Relaxed surfaces of Rh3TeS (P4mm)

Miller indices refer to the conventional cell with roughly a = 3.9 Å, c = 5.7 Å. A slab's termination, or an adsorbate's site, needn't be the most stable one. Unless it was free, the lattice is the bulk crystal's, which may come from another functional.

A (001) slab (6 Rh, 2 S and 2 Te atoms), relaxed in RPBE with the first 6 atoms held:
10
Lattice="3.9313 0 0 0 3.9313 0 0 0 23.6459" pbc="T T F"
Rh 0 0 6.089
Te 1.966 1.966 6.118
Rh 1.966 0 8.119
Rh 0 1.966 8.119
S 0 0 9.417
Rh 0 0 11.729
Te 1.966 1.966 12.036
Rh 1.966 0 13.957
Rh 0 1.966 13.957
S 0 0 15.224

A (001) slab with H added as an adsorbate (1 H, 12 Rh, 4 S and 4 Te atoms), relaxed in RPBE with the first 12 atoms held:
21
Lattice="3.9313 3.9313 0 -3.9313 3.9313 0 0 0 23.6459" pbc="T T F"
S 0 0 5.937
S 0 3.931 5.937
Rh 0 1.966 7.204
Rh -1.966 3.931 7.204
Rh 1.966 3.931 7.204
Rh 0 5.897 7.204
Te -1.966 1.966 9.133
Te 1.966 1.966 9.133
Rh 0 0 9.417
Rh 0 3.931 9.417
S 0 0 11.729
S 0 3.931 11.729
Rh 0 1.957 13.029
Rh -1.974 3.931 13.029
Rh 1.973 3.931 13.026
Rh 0 5.905 13.026
Te -1.966 1.966 15.02
Te 1.966 1.966 15.02
Rh 0.001 3.932 15.03
Rh 3.929 3.929 15.169
H 3.918 3.918 16.776

A (001) slab with S added as an adsorbate (12 Rh, 5 S and 4 Te atoms), relaxed in RPBE with the first 12 atoms held:
21
Lattice="3.9313 3.9313 0 -3.9313 3.9313 0 0 0 23.6459" pbc="T T F"
S 0 0 5.937
S 0 3.931 5.937
Rh 0 1.966 7.204
Rh -1.966 3.931 7.204
Rh 1.966 3.931 7.204
Rh 0 5.897 7.204
Te -1.966 1.966 9.133
Te 1.966 1.966 9.133
Rh 0 0 9.417
Rh 0 3.931 9.417
S 0 0 11.729
S 0 3.931 11.729
Rh 0 1.966 12.983
Rh -1.966 3.931 13.019
Rh 1.966 3.931 13.019
Rh 0 5.897 13.038
Te -1.84 5.897 15.005
Te 1.84 5.897 15.005
Rh 0 0.191 15.161
Rh 0 3.74 15.161
S 0 1.966 16.934

A (001) slab with S added as an adsorbate (12 Rh, 5 S and 4 Te atoms), relaxed in RPBE with the first 12 atoms held:
21
Lattice="3.9313 3.9313 0 -3.9313 3.9313 0 0 0 23.6459" pbc="T T F"
S 0 0 5.937
S 0 3.931 5.937
Rh 0 1.966 7.204
Rh -1.966 3.931 7.204
Rh 1.966 3.931 7.204
Rh 0 5.897 7.204
Te -1.966 1.966 9.133
Te 1.966 1.966 9.133
Rh 0 0 9.417
Rh 0 3.931 9.417
S 0 0 11.729
S 0 3.931 11.729
Rh 0.017 1.96 12.973
Rh 1.976 3.964 12.975
Rh -1.968 3.876 13.083
Rh 0.011 5.901 13.063
Te 1.961 1.992 14.88
Rh -0.11 0.127 15.115
Rh 0.043 3.909 15.053
Te -1.982 2 15.233
S -3.097 3.162 17.114

A (001) slab with S added as an adsorbate (12 Rh, 5 S and 4 Te atoms), relaxed in RPBE with the first 12 atoms held:
21
Lattice="3.9313 3.9313 0 -3.9313 3.9313 0 0 0 23.6459" pbc="T T F"
S 0 0 5.937
S 0 3.931 5.937
Rh 0 1.966 7.204
Rh -1.966 3.931 7.204
Rh 1.966 3.931 7.204
Rh 0 5.897 7.204
Te -1.966 1.966 9.133
Te 1.966 1.966 9.133
Rh 0 0 9.417
Rh 0 3.931 9.417
S 0 0 11.729
S 0 3.931 11.729
Rh 0 1.957 13.027
Rh -1.975 3.931 13.027
Rh 1.975 3.931 13.027
Rh 0 5.906 13.027
Te -1.966 1.966 14.953
Te 1.966 1.966 14.953
Rh 0 3.931 15.051
Rh 0 0 15.31
S 0 0 17.487
